Relaxed point defects in YZrN2 (R-3m)

Each is one defect in a periodic cell, named by the atoms that it adds and removes. Nearby atoms may have rearranged, and its site needn't be the most stable one. Unless it was free, the lattice is the bulk crystal's, which may come from another functional.

One Zr vacancy (N32Y16Zr15), relaxed in r2SCAN:
63
Lattice="6.6514 -3.8402 -5.491 0 7.6804 -5.491 6.6514 3.8402 5.491" pbc="T T T"
N 6.651 1.916 -9.503
N 4.985 4.802 -9.503
N 8.318 4.802 -9.503
Zr 4.985 2.878 -8.215
Zr 8.318 2.878 -8.215
Zr 6.651 5.765 -8.215
N 6.651 3.84 -6.944
Y 4.982 -0.949 -5.491
Y 3.326 1.92 -5.491
Y 1.669 4.789 -5.491
Y 6.651 1.958 -5.42
Y 5.021 4.782 -5.42
Y 8.282 4.782 -5.42
N 4.866 2.809 -4.056
N 8.437 2.809 -4.056
N 6.651 5.902 -4.056
N 3.31 -0.016 -4.014
N 6.651 0.014 -4.011
N 9.993 -0.016 -4.014
N 1.642 2.874 -4.014
N 11.661 2.874 -4.014
N 3.338 5.753 -4.011
N 9.965 5.753 -4.011
N 4.983 8.662 -4.014
N 8.32 8.662 -4.014
Zr 3.326 -1.92 -2.746
Zr 5.029 1.031 -2.746
Zr 8.273 1.031 -2.746
Zr 0 3.84 -2.746
Zr 3.408 3.84 -2.746
Zr 9.895 3.84 -2.746
Zr 5.029 6.649 -2.746
Zr 8.273 6.649 -2.746
N 4.983 -0.981 -1.477
N 8.32 -0.981 -1.477
N 3.338 1.927 -1.48
N 9.965 1.927 -1.48
N 1.642 4.806 -1.477
N 11.661 4.806 -1.477
N 3.31 7.696 -1.477
N 6.651 7.666 -1.48
N 9.993 7.696 -1.477
N 6.651 1.779 -1.435
N 4.866 4.871 -1.435
N 8.437 4.871 -1.435
Y 5.021 2.899 -0.071
Y 8.282 2.899 -0.071
Y 6.651 5.723 -0.071
Y 0 0 0
Y 3.339 0 0
Y 6.651 0 0
Y 9.964 0 0
Y 1.669 2.892 0
Y 3.326 5.76 0
Y 4.982 8.629 0
N 6.651 3.84 1.453
Zr 3.326 1.92 2.746
Zr 6.651 1.916 2.724
Zr 4.985 4.802 2.724
Zr 8.318 4.802 2.724
N 4.985 2.878 4.012
N 8.318 2.878 4.012
N 6.651 5.764 4.012
